Relaxed structures from a DFT study of one Ca atom on free-standing graphene with a six-atom hole (one ring) whose 6 rim atoms each carry one H

They can include metastable forms and reference structures, such as a clean host or a free molecule. Learned potentials proposed many of the starting structures, and made any amorphous part.

A slab (C66CaH6), relaxed in r2SCAN+rVV10:
73
Lattice="14.7285 0 0 -7.3642 12.7552 0 0 0 14" pbc="T T F"
H 13.176 0.937 5.776
H 5.819 11.812 5.821
C 11.041 0.711 5.962
C 3.68 12.042 5.98
C 9.821 1.42 6.137
C 12.265 1.433 6.069
C 4.904 11.324 6.118
C 8.594 0.709 6.216
C 9.832 2.833 6.236
C 12.284 2.838 6.179
C 11.068 3.549 6.239
C 4.922 9.918 6.242
C 2.458 11.334 6.155
C 1.231 12.046 6.221
C 7.376 1.417 6.31
H 0.01 1.816 6.281
C 7.38 2.834 6.331
C 0.016 2.893 6.298
C 8.607 3.54 6.314
C -1.205 3.56 6.251
C -1.212 4.974 6.309
C 11.067 4.965 6.316
C -2.439 5.679 6.331
C 0.018 5.675 6.346
C 3.703 7.79 6.341
C 1.244 9.215 6.326
C 3.705 9.208 6.279
C 6.158 9.196 6.331
C 0.016 9.921 6.342
C 2.469 9.922 6.26
C 0.012 11.338 6.318
C 6.155 0.707 6.377
C 4.93 1.419 6.426
C 2.483 2.828 6.426
C 4.927 2.833 6.405
C 3.704 3.545 6.408
C 6.156 3.543 6.375
C 1.23 3.551 6.369
C 1.243 4.97 6.364
C 3.702 4.961 6.386
C 6.155 4.953 6.379
C 8.607 4.957 6.357
C 2.474 5.674 6.376
C 4.925 5.663 6.379
C 7.384 5.659 6.38
C 9.839 5.669 6.36
C -2.439 7.091 6.376
C 0.02 7.095 6.361
C 2.475 7.085 6.358
C 4.924 7.077 6.36
C 7.382 7.08 6.392
C 9.838 7.081 6.404
C -3.661 7.794 6.41
C -1.208 7.801 6.376
C 1.244 7.798 6.354
C 6.152 7.782 6.364
C 8.607 7.785 6.419
C -3.659 9.209 6.449
C -1.207 9.212 6.386
C -2.436 9.921 6.43
C 7.38 9.864 6.402
H 7.372 10.941 6.413
C -2.434 11.335 6.443
C -1.209 12.048 6.381
C 3.702 0.72 6.485
H 1.585 0.91 6.524
C 2.518 1.447 6.487
C 8.594 9.204 6.451
C -4.88 9.926 6.494
C -4.843 11.307 6.547
C -3.661 12.035 6.504
H -5.775 11.843 6.608
Ca 11.763 0.031 8.224

A slab (C66CaH6), relaxed in r2SCAN+rVV10:
73
Lattice="14.7285 0 0 -7.3642 12.7552 0 0 0 14" pbc="T T F"
H 1.549 0.938 5.785
H -5.816 11.818 5.804
C 3.685 0.712 5.957
C -3.678 12.043 5.962
C 2.462 1.431 6.081
C 4.907 1.421 6.121
C -4.901 11.324 6.09
C -2.457 11.334 6.124
C 6.134 0.709 6.182
C 2.444 2.839 6.185
C 4.896 2.834 6.217
C 3.66 3.548 6.229
C -3.703 9.207 6.238
C -4.919 9.918 6.198
C -2.467 9.922 6.223
C -1.23 12.047 6.183
C 8.574 0.707 6.315
C 7.353 1.417 6.264
H -0.008 1.816 6.301
C 7.349 2.835 6.288
C -0.015 2.893 6.3
C 6.121 3.54 6.28
C 8.572 3.543 6.326
C -1.229 3.552 6.347
C 1.207 3.561 6.253
C -1.242 4.971 6.336
C 1.213 4.974 6.294
C 3.663 4.965 6.291
C 6.122 4.957 6.314
C 8.574 4.954 6.33
C 11.027 4.962 6.344
C -2.472 5.675 6.339
C -0.016 5.676 6.322
C 2.441 5.679 6.305
C 4.891 5.67 6.318
C 7.346 5.66 6.328
C 9.804 5.664 6.332
C -2.474 7.086 6.318
C -0.018 7.096 6.325
C 2.441 7.092 6.331
C 4.892 7.081 6.343
C 7.348 7.08 6.33
C 9.805 7.077 6.311
C -3.701 7.791 6.296
C -1.242 7.799 6.314
C 1.21 7.802 6.33
C 3.664 7.794 6.348
C 6.123 7.786 6.346
C 8.578 7.781 6.305
C -1.242 9.215 6.283
C 1.209 9.213 6.328
C 8.571 9.195 6.27
C -0.014 9.921 6.29
C 7.35 9.862 6.321
H 7.357 10.939 6.328
C -0.011 11.338 6.265
C 1.211 12.049 6.316
C 11.027 0.72 6.401
H 13.143 0.911 6.448
C 9.8 1.42 6.359
C 12.21 1.448 6.417
C 9.802 2.834 6.35
C 12.246 2.829 6.381
C 11.024 3.546 6.361
C 3.661 9.21 6.368
C 6.135 9.204 6.362
C 2.439 9.922 6.354
C 4.882 9.927 6.393
C 2.436 11.336 6.361
C 4.847 11.309 6.426
C 3.664 12.036 6.404
H 5.779 11.846 6.46
Ca 2.962 0.016 8.215

A slab (C66CaH6), relaxed in r2SCAN+rVV10:
73
Lattice="14.7285 0 0 -7.3642 12.7552 0 0 0 14" pbc="T T F"
H 7.41 10.952 5.811
H 5.779 11.89 5.78
C 6.143 9.215 5.981
C 4.908 9.927 5.969
C 3.685 9.225 6.148
C 7.376 9.918 6.114
C 4.898 11.347 6.084
C 4.916 7.099 6.233
C 3.688 7.808 6.23
C 6.145 7.805 6.159
C 8.604 9.231 6.238
C 2.466 9.942 6.25
C 3.689 12.068 6.2
C 11.048 0.746 6.28
H 13.167 0.927 6.318
C 9.82 1.447 6.337
C 12.237 1.47 6.334
C 4.92 5.689 6.335
C 7.375 5.695 6.338
C 2.465 7.106 6.329
C 7.375 7.108 6.266
C 8.611 7.823 6.282
C 1.243 9.235 6.33
C -4.881 9.943 6.328
C 2.466 11.37 6.257
C 1.238 12.077 6.336
C 6.153 0.736 6.427
C 8.596 0.737 6.354
C 7.372 1.444 6.397
C 7.373 2.864 6.397
C 9.828 2.863 6.374
C 12.274 2.851 6.408
C 6.152 3.571 6.406
C 8.598 3.575 6.384
C 11.051 3.572 6.396
C -1.213 4.991 6.442
C 3.695 4.987 6.405
C 6.15 4.984 6.358
C 8.602 4.986 6.372
C 11.056 4.989 6.402
C -2.441 5.697 6.412
C 0.014 5.695 6.436
C 2.47 5.695 6.402
C 9.834 5.697 6.376
C -2.437 7.108 6.397
C 0.015 7.114 6.398
C 9.838 7.112 6.351
C -3.662 7.814 6.371
C -1.208 7.819 6.397
C 1.24 7.819 6.351
C -3.659 9.23 6.369
C -1.205 9.235 6.393
C -2.437 9.944 6.401
C 0.015 9.944 6.372
C -4.848 11.334 6.397
C -2.434 11.357 6.428
C 0.014 11.366 6.377
H -5.785 11.866 6.398
C -1.209 12.071 6.419
C 3.697 0.747 6.51
C 4.928 1.446 6.467
C 0.011 2.917 6.538
C 2.481 2.857 6.537
C 4.923 2.861 6.452
C -1.204 3.576 6.469
C 1.232 3.578 6.525
C 3.7 3.571 6.469
C 1.241 4.991 6.459
C -3.67 12.056 6.458
H 1.589 0.931 6.635
C 2.519 1.471 6.573
H 0.009 1.842 6.588
Ca 5.869 10.217 8.22

A slab (C66CaH6), relaxed in r2SCAN+rVV10:
73
Lattice="14.7285 0 0 -7.3642 12.7552 0 0 0 14" pbc="T T F"
H 7.41 10.951 5.787
H 5.782 11.892 5.794
C 6.145 9.215 5.966
C 4.911 9.928 5.969
C 6.148 7.804 6.14
C 3.688 9.224 6.143
C 7.379 9.916 6.089
C 4.902 11.347 6.096
C 4.919 7.098 6.214
C 7.378 7.107 6.242
C 3.691 7.807 6.215
C 8.607 9.229 6.205
C 2.469 9.941 6.246
C 3.693 12.067 6.213
C 8.599 0.736 6.346
C 11.051 0.744 6.294
C 9.823 1.446 6.338
C 6.153 4.983 6.331
C 4.923 5.688 6.308
C 7.377 5.694 6.315
C 2.468 7.105 6.31
C 9.841 7.111 6.325
C -3.659 7.813 6.343
C 1.242 7.818 6.333
C 8.614 7.821 6.254
C -3.656 9.228 6.332
C 1.246 9.234 6.317
C -4.878 9.941 6.284
C -4.845 11.332 6.339
C 2.47 11.369 6.259
H -5.781 11.866 6.332
C 1.241 12.076 6.328
C 6.156 0.735 6.393
H 13.169 0.924 6.351
C 4.93 1.445 6.422
C 7.375 1.443 6.375
C 12.24 1.468 6.353
C 12.277 2.85 6.411
C 4.926 2.86 6.411
C 7.376 2.863 6.375
C 9.83 2.862 6.369
C 3.703 3.57 6.427
C 6.155 3.57 6.376
C 8.601 3.574 6.369
C 11.054 3.571 6.391
C -1.21 4.99 6.427
C 1.244 4.99 6.43
C 3.698 4.986 6.373
C 8.605 4.985 6.352
C 11.059 4.988 6.389
C -2.438 5.696 6.397
C 0.017 5.694 6.415
C 2.472 5.694 6.374
C 9.837 5.695 6.357
C -2.435 7.106 6.376
C 0.018 7.113 6.378
C -1.205 7.817 6.375
C -1.202 9.234 6.367
C -2.434 9.942 6.365
C 0.018 9.943 6.353
C -2.431 11.356 6.386
C 0.017 11.365 6.357
C -3.667 12.055 6.401
C -1.207 12.07 6.386
C 3.7 0.746 6.451
C 2.521 1.469 6.507
C 0.015 2.916 6.513
C 2.483 2.856 6.486
C -1.201 3.575 6.459
C 1.235 3.576 6.488
H 1.591 0.929 6.556
H 0.013 1.841 6.562
Ca 5.899 10.202 8.213

A slab (C66CaH6), relaxed in r2SCAN+rVV10:
73
Lattice="14.7285 0 0 -7.3642 12.7552 0 0 0 14" pbc="T T F"
H 1.587 0.857 5.806
H -0.036 1.797 5.785
C 2.46 2.82 5.97
C 1.227 3.533 5.964
C 2.47 1.402 6.102
C -0.007 2.832 6.086
C 3.684 3.524 6.136
C 1.224 4.945 6.131
C 3.679 0.682 6.213
C 4.902 2.808 6.237
C -1.236 3.52 6.192
C -1.243 4.928 6.24
C 3.681 4.941 6.201
C -0.006 5.642 6.229
C 2.452 5.651 6.2
C 6.131 0.673 6.317
H 13.152 0.884 6.308
C 4.902 1.38 6.254
C 7.354 1.384 6.339
C 12.216 1.417 6.314
C 7.354 2.806 6.334
C 9.805 2.807 6.341
C 12.249 2.808 6.264
C 6.126 3.515 6.301
C 8.574 3.515 6.346
C 11.027 3.521 6.31
C 6.129 4.931 6.313
C 11.031 4.936 6.323
C -2.47 5.638 6.307
C 4.904 5.644 6.29
C -2.465 7.054 6.34
C -0.006 7.055 6.299
C 2.449 7.061 6.289
C 4.899 7.055 6.348
C -1.233 7.764 6.336
C 1.219 7.766 6.312
C 3.674 7.763 6.348
C -4.868 11.28 6.348
C -2.451 11.303 6.329
H -5.797 11.825 6.347
C -3.68 12.005 6.291
C -1.228 12.013 6.334
C 8.578 0.679 6.362
C 11.038 0.694 6.37
C 9.803 1.393 6.358
C 8.577 4.931 6.353
C 7.354 5.636 6.355
C 9.806 5.642 6.354
C 7.355 7.055 6.389
C 9.81 7.052 6.376
C -3.688 7.761 6.371
C 6.128 7.759 6.4
C 8.582 7.758 6.403
C -3.682 9.178 6.376
C -1.229 9.175 6.353
C 1.217 9.179 6.354
C 3.669 9.179 6.397
C 8.572 9.174 6.436
C -4.905 9.899 6.397
C -2.459 9.887 6.357
C -0.004 9.886 6.356
C 2.446 9.889 6.384
C 4.889 9.893 6.448
C -0.003 11.306 6.358
C 2.441 11.304 6.393
C 1.216 12.014 6.371
C 3.672 12.003 6.415
C 6.137 9.173 6.454
C 7.357 9.833 6.482
H 7.358 10.908 6.529
C 4.851 11.28 6.462
H 5.782 11.819 6.497
Ca 1.465 2.547 8.215
